Relaxed point defects in SnO2 (P42/mnm)

Each is one defect in a periodic cell, named by the atoms that it adds and removes. Nearby atoms may have rearranged, and its site needn't be the most stable one. Unless it was free, the lattice is the bulk crystal's, which may come from another functional.

One interstitial H atom (HO48Sn24, charge +1), loosely relaxed in r2SCAN:
73
Lattice="9.52 0 0 0 9.52 0 0 0 9.6024" pbc="T T T"
Sn 4.83 -0.001 -0.001
H 2.234 0.409 0.002
O 1.63 1.209 -0.001
O 6.258 1.449 0
O 3.259 3.313 0
O 8.045 3.341 0
Sn 0.007 4.768 0
Sn 4.742 4.772 -0.001
O 1.479 6.21 0
O 6.215 6.188 0
O 7.983 8.037 0
O 3.182 8.241 0
Sn 9.377 9.457 -0.001
O 3.868 0.956 1.589
O 8.621 0.974 1.584
Sn 7.135 2.414 1.603
O 0.911 3.778 1.58
O 5.642 3.832 1.601
O 3.837 5.723 1.593
O 8.618 5.687 1.603
Sn 7.122 7.102 1.613
Sn 2.361 7.161 1.604
O 0.872 8.589 1.583
O 5.663 8.563 1.604
Sn 2.443 2.428 1.655
Sn 4.765 0.002 3.205
Sn 9.513 0.016 3.199
O 1.484 1.447 3.184
O 6.229 1.45 3.191
O 3.307 3.346 3.235
O 8.055 3.322 3.203
Sn 0.007 4.753 3.205
Sn 4.762 4.794 3.211
O 1.462 6.206 3.196
O 6.231 6.21 3.217
O 3.276 8.097 3.195
O 8.052 8.084 3.183
O 3.85 0.941 4.801
O 8.607 0.951 4.801
Sn 2.377 2.369 4.801
Sn 7.127 2.39 4.801
O 0.922 3.817 4.801
O 5.675 3.844 4.801
O 3.841 5.726 4.801
O 8.615 5.699 4.801
Sn 2.366 7.155 4.801
Sn 7.166 7.16 4.801
O 0.907 8.602 4.801
O 5.682 8.59 4.8
Sn 4.766 0.001 6.397
Sn 9.513 0.016 6.402
O 1.484 1.446 6.417
O 6.23 1.45 6.41
O 3.307 3.346 6.367
O 8.055 3.322 6.399
Sn 0.007 4.753 6.397
Sn 4.762 4.794 6.392
O 1.462 6.206 6.406
O 6.231 6.21 6.385
O 3.276 8.097 6.407
O 8.052 8.084 6.419
Sn 2.443 2.428 7.947
O 3.869 0.956 8.012
O 8.622 0.974 8.017
Sn 7.135 2.414 7.998
O 0.911 3.777 8.022
O 5.642 3.831 8.001
O 3.837 5.723 8.009
O 8.618 5.687 7.999
Sn 7.122 7.101 7.989
Sn 2.361 7.161 7.998
O 0.87 8.587 8.019
O 5.664 8.563 7.997

One interstitial B atom (BO96Sn48, charge +3), relaxed in r2SCAN:
145
Lattice="-9.52 -9.52 0 9.52 -9.52 0 0 -9.52 9.6024" pbc="T T T"
Sn 4.767 -14.272 0.004
O 1.451 -12.847 0.006
O 3.309 -10.991 0.008
Sn -0.002 -9.509 0.001
Sn 4.761 -9.53 0.002
O -3.302 -8.02 0.01
O 1.45 -8.049 0.007
O -6.223 -6.27 0.017
O -1.463 -6.205 0.004
O 3.308 -6.193 0.006
Sn -0.008 -4.767 0.004
O -3.298 -3.315 0.004
O 1.461 -3.249 0.017
O -1.459 -1.5 0.01
O -6.426 -10.633 0.087
O -7.855 -8.406 0.089
B -7.14 -9.52 0.8
O -8.254 -10.235 1.513
O -6.027 -8.806 1.512
O -0.87 -18.122 1.584
Sn -2.388 -16.652 1.597
O -3.825 -15.198 1.597
O 0.88 -15.201 1.59
O -5.64 -13.359 1.591
O -0.935 -13.362 1.597
O 3.815 -13.387 1.609
Sn -2.373 -11.907 1.597
Sn 2.369 -11.901 1.599
Sn 7.129 -11.919 1.611
O -3.891 -10.437 1.584
O 0.909 -10.449 1.593
O 5.707 -10.448 1.595
O -0.948 -8.591 1.595
O 3.85 -8.59 1.594
Sn -2.369 -7.12 1.61
Sn 2.39 -7.138 1.6
O -3.851 -5.692 1.603
O 0.944 -5.653 1.609
O -0.911 -3.829 1.604
Sn 2.383 -16.477 1.679
Sn -7.143 -12.083 1.679
O -1.358 -20.496 3.158
Sn 0.01 -18.974 3.243
O -3.277 -17.601 3.19
O 1.457 -17.524 3.196
O -1.442 -15.753 3.194
O -6.206 -15.728 3.194
O 3.368 -15.744 3.248
Sn -4.731 -14.3 3.217
Sn -0.03 -14.259 3.217
Sn 4.792 -14.247 3.214
O -8.129 -12.815 3.248
O -3.318 -12.807 3.195
O 1.446 -12.832 3.194
O 6.25 -12.811 3.219
O -6.217 -11.036 3.196
O -1.484 -10.959 3.19
O 3.309 -10.977 3.189
Sn -4.771 -9.586 3.242
Sn -0.012 -9.512 3.182
Sn 4.771 -9.527 3.182
O -3.402 -8.064 3.158
O 1.45 -8.062 3.189
O -1.49 -6.228 3.219
Sn -0.033 -4.793 3.215
O -0.914 -22.889 4.814
Sn -2.329 -21.403 4.802
Sn 2.375 -21.435 4.844
O -3.806 -19.969 4.78
O 0.957 -19.934 4.792
O -0.915 -18.101 4.824
O 3.802 -18.146 4.792
Sn -2.382 -16.663 4.8
Sn 7.088 -16.676 4.802
Sn 2.385 -16.645 4.844
O -3.825 -15.21 4.813
O 0.932 -15.193 4.794
O 5.673 -15.191 4.814
O -5.693 -13.367 4.795
O -0.936 -13.35 4.812
O 3.833 -13.328 4.797
Sn -2.379 -11.896 4.8
Sn 2.371 -11.886 4.78
O -3.846 -10.458 4.823
O 0.912 -10.438 4.781
O -0.955 -8.591 4.78
O 3.846 -8.602 4.781
Sn 2.388 -7.154 4.78
O 0.926 -5.712 4.797
Sn 0.016 -23.851 6.402
O 1.451 -22.374 6.424
O -1.428 -20.493 6.407
O 3.298 -20.507 6.422
Sn -4.746 -19.045 6.359
Sn 0.014 -19.031 6.424
Sn 4.745 -19.048 6.423
O -3.293 -17.592 6.409
O 1.462 -17.573 6.422
O 6.188 -17.587 6.406
O -6.202 -15.746 6.38
O -1.451 -15.725 6.391
O 3.308 -15.705 6.423
O 8.051 -15.747 6.39
Sn -4.764 -14.278 6.403
Sn 0.003 -14.281 6.403
Sn 4.744 -14.228 6.401
O -3.31 -12.835 6.391
O 1.441 -12.814 6.38
O 6.228 -12.813 6.39
O -1.468 -10.968 6.409
O 3.273 -10.942 6.412
Sn -0.016 -9.515 6.359
O 1.485 -8.098 6.412
O 0.923 -24.822 8.046
O -0.912 -22.91 7.984
O 3.819 -22.903 8.014
Sn -2.348 -21.452 7.989
Sn 2.372 -21.431 8.022
O -3.845 -20.029 7.955
O 0.922 -19.969 8.014
O 5.691 -19.974 8.009
O -5.624 -18.116 8.007
O -0.932 -18.106 8.009
O 3.837 -18.11 8.014
O 8.604 -18.051 7.956
Sn -7.075 -16.671 7.961
Sn -2.36 -16.63 7.986
Sn 2.387 -16.648 8.021
Sn 7.107 -16.627 7.989
O -3.853 -15.218 8.009
O 0.94 -15.176 8.013
O 5.671 -15.17 7.984
O -0.908 -13.342 8.009
O 3.835 -13.258 8.046
Sn -2.401 -11.929 7.986
Sn 2.313 -11.89 7.961
O 0.863 -10.444 8.007
Sn -4.577 -19.042 9.523
Sn 9.336 -19.037 9.524
O -1.449 -25.27 9.6
Sn -0.02 -23.789 9.593
O -3.311 -22.33 9.6
O -1.487 -20.475 9.595
O 6.247 -17.604 9.595
Sn 4.78 -14.291 9.593

One interstitial Ag atom (AgO96Sn48, charge +1), relaxed in r2SCAN:
145
Lattice="-9.52 -9.52 0 9.52 -9.52 0 0 -9.52 9.6024" pbc="T T T"
O 3.307 -10.983 0.002
Sn -0.001 -9.511 0.001
Sn 4.76 -9.527 0.002
O 1.453 -8.056 0.002
O -1.456 -6.204 0.006
Sn -4.745 -4.751 0
Sn -0.015 -4.768 0
O -3.304 -3.315 0.006
Ag -7.144 -9.525 0.77
O -0.948 -18.117 1.62
Sn -2.39 -16.644 1.601
Sn 2.398 -16.477 1.631
O -3.823 -15.201 1.594
O 0.93 -15.118 1.62
O -5.689 -13.442 1.621
O -0.938 -13.359 1.594
O 3.82 -13.376 1.603
Sn -7.158 -12.084 1.633
Sn -2.37 -11.915 1.601
Sn 2.372 -11.901 1.599
Sn 7.131 -11.906 1.613
O -8.82 -10.655 1.631
O -3.81 -10.441 1.62
O 0.918 -10.446 1.599
O 5.682 -10.449 1.602
O -0.923 -8.59 1.602
O 3.842 -8.593 1.599
O -5.467 -8.391 1.628
Sn -2.371 -7.133 1.613
Sn 2.388 -7.138 1.599
O -3.838 -5.69 1.605
O 0.94 -5.662 1.603
O -0.922 -3.829 1.606
O 1.478 -17.596 3.142
O -6.238 -10.965 3.144
O -1.499 -20.48 3.222
Sn -0.026 -19.052 3.218
O -3.304 -17.58 3.201
O -6.207 -15.748 3.209
O -1.452 -15.733 3.2
Sn -4.737 -14.31 3.218
Sn 4.776 -14.265 3.208
Sn -0.023 -14.249 3.217
O -3.308 -12.826 3.2
O 1.447 -12.811 3.209
O 6.214 -12.825 3.206
O -1.455 -10.979 3.201
O 3.309 -10.976 3.194
Sn -4.735 -9.508 3.218
Sn -0.002 -9.518 3.198
Sn 4.762 -9.521 3.198
O -3.264 -8.078 3.221
O 1.451 -8.063 3.194
O -1.454 -6.215 3.206
Sn -0.016 -4.775 3.209
O 3.302 -15.691 3.253
O -8.06 -12.871 3.255
Sn 2.4 -21.402 4.808
O 0.944 -19.949 4.797
O -0.914 -18.109 4.807
O 3.816 -18.131 4.796
Sn -2.376 -16.666 4.801
Sn 2.359 -16.678 4.807
O -3.827 -15.213 4.814
O 0.916 -15.21 4.795
O 5.695 -15.206 4.798
O 8.585 -13.354 4.798
O -5.675 -13.349 4.795
O -0.933 -13.347 4.814
O 3.845 -13.343 4.805
Sn -2.383 -11.893 4.801
Sn 2.391 -11.894 4.795
Sn 7.123 -11.898 4.812
O -3.846 -10.45 4.807
O 0.934 -10.445 4.797
O 5.67 -10.441 4.811
O -0.911 -8.599 4.811
O 3.826 -8.594 4.797
Sn -2.364 -7.142 4.812
Sn 2.369 -7.146 4.795
O 0.914 -5.698 4.805
Sn 0.002 -23.783 6.392
O 1.456 -22.328 6.392
O -1.44 -20.507 6.398
O 3.309 -20.49 6.407
Sn -4.777 -19.019 6.396
Sn 0.005 -19.049 6.408
Sn 4.754 -19.03 6.408
O -3.312 -17.573 6.408
O 1.451 -17.59 6.407
O 6.2 -17.573 6.398
O 3.303 -15.752 6.391
O -6.207 -15.747 6.395
O -1.445 -15.728 6.388
O 8.069 -15.728 6.406
Sn -4.766 -14.282 6.402
Sn 0.007 -14.277 6.402
Sn 4.758 -14.296 6.391
O -3.315 -12.831 6.388
O 1.447 -12.812 6.395
O 6.211 -12.831 6.407
O -1.449 -10.986 6.408
O 3.296 -10.962 6.408
Sn 0.017 -9.54 6.396
O 1.464 -8.077 6.408
O -3.781 -19.953 7.949
O 8.543 -18.124 7.95
O 0.946 -24.675 7.982
O -0.928 -22.877 7.998
O 3.837 -22.877 8.002
Sn -2.364 -21.436 7.995
Sn 2.378 -21.422 8.005
O 0.924 -19.967 8.009
O 5.675 -19.971 7.995
O -0.915 -18.108 7.995
O 3.836 -18.112 8.009
Sn 2.382 -16.657 8.004
Sn -7.151 -16.632 7.984
Sn -2.35 -16.635 7.985
Sn 7.123 -16.643 7.994
O -3.831 -15.204 8.002
O 0.923 -15.201 8.003
O 5.687 -15.203 7.998
O -0.928 -13.354 8.002
O 3.813 -13.406 7.981
Sn -2.41 -11.924 7.985
Sn 2.392 -11.928 7.984
O -5.699 -18.143 8.059
O 0.938 -10.418 8.058
O 1.241 -26.87 9.575
O -1.444 -25.263 9.598
Sn -0.004 -23.792 9.591
O -3.317 -22.337 9.598
O 1.448 -22.339 9.601
O -5.995 -20.73 9.573
O -1.474 -20.482 9.601
O 7.984 -20.499 9.584
Sn -4.571 -19.058 9.572
Sn 9.329 -19.022 9.572
O -3.226 -17.58 9.584
O 6.234 -17.598 9.6
O -6.21 -15.718 9.584
O 3.312 -15.74 9.601
Sn 4.764 -14.287 9.591
O 1.452 -12.84 9.585

One interstitial Ag atom (AgO96Sn48, charge +3), loosely relaxed in r2SCAN:
145
Lattice="-9.52 -9.52 0 9.52 -9.52 0 0 -9.52 9.6024" pbc="T T T"
O 1.299 -17.438 0.002
O -1.435 -15.763 0
O 3.299 -15.732 0.001
Sn -0.014 -14.271 0
Sn 4.766 -14.269 0
O -3.326 -12.801 0
O 1.45 -12.838 0
O 3.313 -10.992 0
O 7.975 -11.035 0
O -1.538 -10.925 0
Ag -7.14 -9.521 0
Sn -0.013 -9.507 0
Sn 4.77 -9.534 0
Sn 9.164 -9.492 0.004
O 1.444 -8.05 0
O 6.292 -8.115 0
O -3.219 -8.005 0
O -1.454 -6.19 0
O 3.307 -6.205 0
Sn -0.008 -4.773 0
Sn 4.772 -4.773 0
O -3.307 -3.333 0
O 1.46 -3.311 -0.001
O -8.595 -10.435 1.501
O -5.702 -8.616 1.488
Sn -2.406 -16.627 1.615
O -3.834 -15.191 1.599
O 0.912 -15.177 1.609
O -5.676 -13.384 1.608
O -0.928 -13.37 1.598
O 3.817 -13.381 1.607
Sn -2.357 -11.935 1.615
Sn 2.371 -11.901 1.593
Sn 7.104 -11.95 1.624
O 0.906 -10.454 1.587
O 5.689 -10.464 1.606
O -0.932 -8.579 1.607
O 3.851 -8.588 1.586
Sn -2.346 -7.093 1.623
Sn 2.387 -7.142 1.594
O -3.848 -5.69 1.605
O 0.939 -5.663 1.607
O -0.914 -3.832 1.605
O -0.949 -18.095 1.661
Sn 2.412 -16.507 1.663
Sn -7.178 -12.054 1.663
O -3.815 -10.464 1.657
O -1.427 -20.5 3.178
Sn 0.022 -19.035 3.222
O -3.32 -17.582 3.2
O 1.502 -17.595 3.16
O -6.209 -15.737 3.196
O -1.461 -15.734 3.207
Sn -4.743 -14.293 3.219
Sn -0.02 -14.267 3.219
Sn 4.772 -14.262 3.211
O -3.302 -12.826 3.208
O 1.446 -12.824 3.197
O 6.219 -12.828 3.227
O -6.265 -10.968 3.16
O -1.442 -10.979 3.2
O 3.303 -10.973 3.186
Sn -4.785 -9.531 3.221
Sn 0.003 -9.521 3.187
Sn 4.755 -9.522 3.185
O -3.342 -8.062 3.175
O 1.454 -8.069 3.186
O -1.462 -6.217 3.228
Sn -0.015 -4.781 3.213
O 3.341 -15.734 3.255
O -8.101 -12.833 3.257
Sn -2.367 -21.401 4.805
Sn 2.388 -21.411 4.83
O 0.94 -19.952 4.803
O -0.919 -18.117 4.805
O 3.816 -18.133 4.801
Sn -2.395 -16.681 4.797
Sn 2.368 -16.673 4.83
O -3.829 -15.21 4.809
O 0.92 -15.22 4.792
O 5.69 -15.213 4.793
O 8.587 -13.352 4.794
O -5.681 -13.341 4.792
O -0.932 -13.35 4.809
O 3.838 -13.343 4.81
Sn -2.366 -11.879 4.798
Sn 2.389 -11.89 4.773
O -3.842 -10.445 4.805
O 0.941 -10.43 4.802
O 5.677 -10.446 4.797
O -0.92 -8.598 4.797
O 3.817 -8.611 4.799
Sn -2.397 -7.163 4.805
Sn 2.369 -7.152 4.772
O 0.919 -5.702 4.81
O -6.181 -15.73 6.345
O 1.418 -12.829 6.348
Sn -0.019 -23.789 6.384
O 1.446 -22.346 6.407
O -1.443 -20.5 6.402
O 3.303 -20.494 6.416
Sn -4.784 -19.047 6.38
Sn 0.002 -19.041 6.417
Sn 4.754 -19.043 6.416
O -3.336 -17.583 6.425
O 1.454 -17.59 6.416
O 6.199 -17.583 6.402
O -1.461 -15.734 6.374
O 3.311 -15.739 6.405
O 8.059 -15.737 6.395
Sn -4.747 -14.261 6.39
Sn -0.014 -14.3 6.391
Sn 4.778 -14.296 6.383
O -3.3 -12.825 6.375
O 6.219 -12.828 6.395
O -1.42 -10.981 6.428
O 3.256 -10.968 6.442
Sn 0.023 -9.512 6.382
O 1.503 -8.075 6.443
O -3.815 -19.988 7.941
O 8.572 -18.099 7.945
Sn -7.103 -16.508 7.939
Sn 2.347 -12.056 7.94
O 0.914 -24.7 7.994
O -0.928 -22.891 8.004
O 3.818 -22.9 7.995
Sn -2.356 -21.456 7.988
Sn 2.37 -21.421 8.009
O 0.906 -19.975 8.017
O 5.689 -19.984 7.995
O -0.932 -18.098 7.996
O 3.85 -18.109 8.016
Sn 2.386 -16.662 8.009
Sn -2.346 -16.612 7.978
Sn 7.115 -16.628 7.988
O -3.848 -15.21 7.997
O 0.94 -15.182 7.995
O 5.686 -15.193 8.004
O -0.914 -13.352 7.998
O 3.846 -13.387 7.994
Sn -2.415 -11.949 7.979
O -5.687 -18.128 8.101
O 0.94 -10.426 8.115
O -6.06 -20.644 9.601
Sn -4.404 -19.07 9.599

One interstitial Ag atom (AgO96Sn48, charge +2, atomic moments summing to 0.9 μB), loosely relaxed in r2SCAN:
145
Lattice="-9.52 -9.52 0 9.52 -9.52 0 0 -9.52 9.6024" pbc="T T T"
O 1.25 -17.364 0
O -1.441 -15.753 0
O 3.302 -15.724 0
Sn -4.754 -14.284 0
Sn -0.007 -14.276 0
O -3.32 -12.806 0
O 1.451 -12.831 0
O -6.011 -11.194 0
O 3.313 -10.986 0
O 7.973 -11.013 0
O -1.516 -10.938 0
Ag -7.141 -9.519 0
Sn -4.456 -9.547 0
Sn -0.011 -9.51 0
Sn 4.77 -9.528 0
Sn 9.215 -9.491 0
O 1.447 -8.053 0
O 6.276 -8.101 0
O -3.213 -8.025 0
O -1.453 -6.192 0
O 3.309 -6.208 0
Sn -4.753 -4.752 0
Sn -0.007 -4.767 0
O -3.307 -3.327 0
O 1.457 -3.314 0
O -8.627 -10.464 1.536
O -5.652 -8.574 1.536
Sn -2.401 -16.631 1.612
Sn 2.4 -16.53 1.646
O -3.834 -15.196 1.597
O 0.926 -15.154 1.619
O -5.687 -13.405 1.619
O -0.927 -13.363 1.597
O 3.824 -13.373 1.605
Sn -7.16 -12.029 1.646
Sn -2.36 -11.928 1.612
Sn 2.374 -11.9 1.596
Sn 7.108 -11.937 1.622
O 0.912 -10.452 1.589
O 5.684 -10.459 1.608
O -0.925 -8.58 1.608
O 3.847 -8.587 1.589
Sn -2.349 -7.102 1.622
Sn 2.385 -7.139 1.597
O -3.842 -5.689 1.604
O 0.935 -5.667 1.605
O -0.918 -3.83 1.605
O -0.96 -18.107 1.655
O -3.801 -10.452 1.655
O -1.445 -20.498 3.19
Sn 0.017 -19.047 3.215
O -3.319 -17.577 3.203
O 1.49 -17.595 3.163
O -6.21 -15.743 3.203
O -1.458 -15.73 3.205
O 3.325 -15.726 3.244
Sn -4.745 -14.299 3.219
Sn -0.015 -14.26 3.218
Sn 4.768 -14.268 3.209
O -8.085 -12.833 3.244
O -3.303 -12.83 3.205
O 1.449 -12.816 3.202
O 6.214 -12.828 3.222
O -6.25 -10.964 3.163
O -1.442 -10.982 3.203
O 3.306 -10.97 3.19
Sn -4.778 -9.511 3.215
Sn 0.004 -9.523 3.191
Sn 4.756 -9.517 3.191
O -3.316 -8.06 3.19
O 1.453 -8.069 3.19
O -1.454 -6.212 3.222
Sn -0.008 -4.771 3.209
Sn -2.378 -21.404 4.806
Sn 2.394 -21.409 4.821
O 0.941 -19.955 4.802
O -0.914 -18.117 4.801
O 3.818 -18.124 4.802
Sn -2.383 -16.675 4.797
Sn 2.365 -16.67 4.82
O -3.827 -15.211 4.81
O 0.917 -15.216 4.794
O 5.693 -15.211 4.792
O -5.678 -13.343 4.794
O -0.933 -13.347 4.81
O 3.842 -13.343 4.808
O 8.587 -13.347 4.793
Sn -2.378 -11.884 4.797
Sn 2.394 -11.889 4.782
O -3.846 -10.442 4.801
O 0.941 -10.435 4.8
O 5.674 -10.442 4.802
O -0.914 -8.597 4.802
O 3.818 -8.604 4.8
Sn -2.383 -7.155 4.806
Sn 2.365 -7.151 4.783
O 0.917 -5.696 4.809
Sn -0.016 -23.78 6.384
O 1.449 -22.336 6.4
O -1.442 -20.502 6.4
O 3.306 -20.49 6.413
Sn -4.778 -19.032 6.388
Sn 0.004 -19.043 6.411
Sn 4.756 -19.037 6.411
O -3.316 -17.58 6.413
O 1.453 -17.589 6.412
O 6.201 -17.577 6.4
O -6.195 -15.726 6.359
O -1.454 -15.731 6.38
O 3.31 -15.743 6.4
O 8.062 -15.729 6.398
Sn -4.752 -14.268 6.394
Sn -0.008 -14.291 6.393
Sn 4.775 -14.299 6.384
O -3.306 -12.828 6.381
O 1.434 -12.832 6.358
O 6.217 -12.83 6.398
O -1.444 -10.979 6.413
O 3.27 -10.964 6.439
Sn 0.017 -9.528 6.388
O 1.489 -8.075 6.44
O -3.8 -19.972 7.948
O 8.559 -18.107 7.948
O 0.926 -24.675 7.984
O -0.927 -22.883 8.006
O 3.824 -22.892 7.997
Sn -2.36 -21.448 7.991
Sn 2.374 -21.42 8.007
O 0.912 -19.972 8.014
O 5.684 -19.978 7.994
O -0.925 -18.1 7.995
O 3.847 -18.107 8.013
Sn 2.385 -16.659 8.006
Sn -2.349 -16.621 7.981
Sn 7.119 -16.631 7.99
Sn -7.121 -16.53 7.957
O -3.842 -15.209 7.998
O 0.935 -15.186 7.997
O 5.686 -15.196 8.006
O 3.833 -13.405 7.984
O -0.918 -13.35 7.998
Sn 2.36 -12.028 7.957
Sn -2.412 -11.937 7.981
O -5.654 -18.095 8.067
O 0.891 -10.465 8.067

One interstitial Cu atom (CuO48Sn24, charge +1), loosely relaxed in r2SCAN:
73
Lattice="9.52 0 0 0 9.52 0 0 0 9.6024" pbc="T T T"
O 1.361 1.578 0.008
O 3.325 3.317 -0.001
O 8.096 3.305 -0.001
O 6.208 6.224 -0.001
O 3.426 7.942 0.004
Cu 2.396 -0.001 0.078
O 3.858 0.934 1.564
O 8.574 0.93 1.629
Sn 7.158 2.422 1.617
Sn 2.415 2.467 1.63
O 5.698 3.848 1.597
O 0.95 3.88 1.614
O 3.827 5.644 1.614
O 8.604 5.679 1.597
Sn 2.364 7.061 1.63
Sn 7.146 7.104 1.617
O 0.914 8.586 1.565
O 5.729 8.599 1.627
Sn 4.756 0.011 3.202
O 1.477 1.461 3.174
O 6.208 1.473 3.193
O 3.336 3.309 3.234
O 8.08 3.306 3.212
Sn 4.789 4.76 3.216
Sn 9.513 4.767 3.217
O 1.445 6.216 3.233
O 6.22 6.222 3.212
O 3.305 8.065 3.172
O 8.092 8.055 3.194
Sn 0.026 9.515 3.203
O 3.817 0.913 4.799
O 8.615 0.918 4.799
Sn 2.369 2.368 4.804
Sn 7.148 2.361 4.8
O 0.929 3.829 4.8
O 5.713 3.837 4.802
O 3.852 5.695 4.8
O 8.59 5.689 4.803
Sn 2.413 7.157 4.802
Sn 7.155 7.165 4.8
O 0.965 8.613 4.798
O 5.686 8.607 4.798
Sn 4.758 0.014 6.394
O 1.475 1.458 6.427
O 6.211 1.472 6.406
O 3.333 3.306 6.377
O 8.083 3.307 6.386
Sn 0.003 4.765 6.387
Sn 4.782 4.761 6.388
O 1.45 6.221 6.377
O 6.22 6.219 6.386
O 3.306 8.07 6.425
O 8.093 8.054 6.406
Sn 0.025 9.513 6.396
O 3.864 0.932 8.033
O 8.574 0.934 7.967
Sn 2.414 2.444 7.979
Sn 7.159 2.426 7.98
O 5.698 3.85 8.003
O 0.951 3.87 7.991
O 3.831 5.656 7.99
O 8.604 5.675 8.002
Sn 2.369 7.082 7.977
Sn 7.144 7.1 7.98
O 0.922 8.599 8.035
O 5.728 8.593 7.965
Sn 9.343 0.017 9.596
O 6.302 1.475 9.599
Sn 0.008 4.757 9.6
Sn 4.777 4.774 9.601
O 1.456 6.213 9.6
O 8 8.053 9.598
Sn 4.962 9.512 9.593

One interstitial Cu atom (CuO48Sn24, charge +3, atomic moments summing to 1.9 μB), loosely relaxed in r2SCAN:
73
Lattice="9.52 0 0 0 9.52 0 0 0 9.6024" pbc="T T T"
Cu 2.39 0.005 0
Sn 9.229 0.083 0
O 6.31 1.47 0
O 1.353 1.568 0.001
O 3.337 3.308 0.001
O 8.114 3.261 0
Sn 4.8 4.772 0
Sn 9.504 4.756 0
O 1.446 6.22 0
O 6.189 6.266 0
O 3.428 7.962 0
O 7.994 8.057 0
Sn 5.075 9.445 0.001
O 3.695 0.795 1.415
O 1.09 8.732 1.413
Sn 7.147 2.44 1.631
Sn 2.404 2.516 1.635
O 0.941 3.895 1.612
O 5.716 3.871 1.596
O 3.841 5.631 1.612
O 8.587 5.656 1.595
Sn 2.379 7.01 1.634
Sn 7.157 7.087 1.631
O 8.559 0.932 1.667
O 5.742 8.594 1.668
Sn 0.049 0.03 3.213
O 1.488 1.483 3.168
O 6.127 1.48 3.163
O 3.388 3.274 3.217
O 8.071 3.278 3.232
Sn 4.81 4.772 3.223
Sn 9.49 4.755 3.223
O 6.23 6.247 3.23
O 1.393 6.254 3.218
O 3.295 8.043 3.167
O 8.175 8.044 3.164
Sn 4.73 9.496 3.213
O 3.789 0.877 4.802
O 8.583 0.905 4.802
Sn 7.1 2.333 4.801
Sn 2.395 2.39 4.801
O 5.717 3.842 4.801
O 0.958 3.852 4.801
O 3.825 5.674 4.801
O 8.584 5.684 4.801
Sn 2.391 7.137 4.801
Sn 7.198 7.191 4.801
O 0.993 8.648 4.801
O 5.717 8.621 4.801
Sn 0.049 0.03 6.389
O 1.487 1.483 6.435
O 6.126 1.481 6.44
O 3.39 3.273 6.386
O 8.071 3.278 6.371
Sn 4.81 4.771 6.379
Sn 9.49 4.754 6.379
O 6.23 6.247 6.373
O 1.394 6.252 6.385
O 3.294 8.044 6.436
O 8.174 8.045 6.438
Sn 4.731 9.496 6.389
O 8.56 0.933 7.935
O 5.743 8.595 7.936
Sn 7.147 2.44 7.972
Sn 2.405 2.516 7.969
O 0.942 3.895 7.99
O 5.716 3.87 8.007
O 3.842 5.631 7.991
O 8.587 5.656 8.007
Sn 2.379 7.009 7.968
Sn 7.156 7.087 7.972
O 3.692 0.795 8.19
O 1.087 8.731 8.187
